Relaxed crystal structures

Tl2NpF6 (Cmcm), relaxed in r2SCAN:
{"group": "Cmcm", "cell": {"a": 6.99, "b": 11.861, "c": 7.558}, "sites": [["Tl", "8f", 0, 0.1591, 0.0019], ["Np", "4c", 0, 0.4563, 0.25], ["F", "8f", 0, 0.3957, 0.5447], ["F", "8g", 0.1892, 0.301, 0.25], ["F", "8g", 0.2061, 0.0167, 0.25]]}

NpF3 (P63/mmc), relaxed in r2SCAN:
{"group": "P6_3/mmc", "cell": {"a": 4.126, "c": 7.262}, "sites": [["Np", "2c", "1/3", "2/3", 0.25], ["F", "2b", 0, 0, 0.25], ["F", "4f", "1/3", "2/3", 0.5799]]}

LaF3 (P63/mmc), no spin, relaxed in r2SCAN:
{"group": "P6_3/mmc", "cell": {"a": 4.159, "c": 7.341}, "sites": [["La", "2c", "1/3", "2/3", 0.25], ["F", "2b", 0, 0, 0.25], ["F", "4f", "1/3", "2/3", 0.58]]}

CaNpF6 (P-6m2), relaxed in r2SCAN:
{"group": "P-6m2", "cell": {"a": 4.004, "c": 7.095}, "sites": [["Np", "1c", "1/3", "2/3", 0], ["Ca", "1f", "2/3", "1/3", 0.5], ["F", "1a", 0, 0, 0], ["F", "1b", 0, 0, 0.5], ["F", "2h", "1/3", "2/3", 0.3037], ["F", "2i", "2/3", "1/3", 0.1599]]}

NpF4 (I422), relaxed in r2SCAN:
{"group": "I422", "cell": {"a": 5.201, "c": 5.114}, "sites": [["Np", "2a", 0, 0, 0], ["F", "8j", 0.1998, 0.6998, 0.25]]}

Na2NpF6 (Immm), relaxed in r2SCAN:
{"group": "Immm", "cell": {"a": 5.479, "b": 3.981, "c": 11.266}, "sites": [["Np", "2a", 0, 0, 0], ["Na", "4i", 0, 0, 0.3288], ["F", "4f", 0.2291, 0.5, 0], ["F", "8m", 0.2442, 0, 0.1546]]}

NpF4 (Pm-3m), relaxed in r2SCAN:
{"group": "Pm-3m", "cell": {"a": 6.327}, "sites": [["Np", "3c", 0, 0.5, 0.5], ["F", "12j", 0.5, 0.2082, 0.2082]]}

Np2F9 (P422), relaxed in r2SCAN:
{"group": "P422", "cell": {"a": 5.365, "c": 4.572}, "sites": [["Np", "1a", 0, 0, 0], ["Np", "1d", 0.5, 0.5, 0.5], ["F", "1b", 0, 0, 0.5], ["F", "8p", 0.3438, 0.1969, 0.2373]]}

NpF4 (C2), relaxed in r2SCAN:
{"group": "C2", "cell": {"a": 6.37, "b": 6.351, "c": 8.319, "beta": 112.41}, "sites": [["Np", "2a", 0, 0, 0], ["Np", "2b", 0, 0.2466, 0.5], ["F", "4c", 0.043, 0.177, 0.251], ["F", "4c", 0.1906, 0.8242, 0.2477], ["F", "4c", 0.2282, 0.5008, 0.452], ["F", "4c", 0.2397, 0.7724, 0.9511]]}

CaNpF5 (Cc), relaxed in r2SCAN:
{"group": "Cc", "cell": {"a": 8.117, "b": 8.125, "c": 6.763, "beta": 126.77}, "sites": [["Ca", "4a", 0, 0.1283, 0], ["Np", "4a", 0.0286, 0.3668, 0.5704], ["F", "4a", 0.1263, 0.3644, 0.2859], ["F", "4a", 0.1543, 0.0979, 0.7822], ["F", "4a", 0.2719, 0.3567, 0.0257], ["F", "4a", 0.3819, 0.1079, 0.2956], ["F", "4a", 0.4072, 0.3614, 0.7746]]}

SrNpF5 (Cc), relaxed in r2SCAN:
{"group": "Cc", "cell": {"a": 8.334, "b": 8.351, "c": 6.924, "beta": 127.19}, "sites": [["Sr", "4a", 0, 0.1287, 0], ["Np", "4a", 0.0284, 0.3666, 0.5723], ["F", "4a", 0.1166, 0.3721, 0.2852], ["F", "4a", 0.161, 0.1063, 0.7795], ["F", "4a", 0.2754, 0.3544, 0.0326], ["F", "4a", 0.3878, 0.0983, 0.2937], ["F", "4a", 0.3985, 0.3541, 0.7745]]}
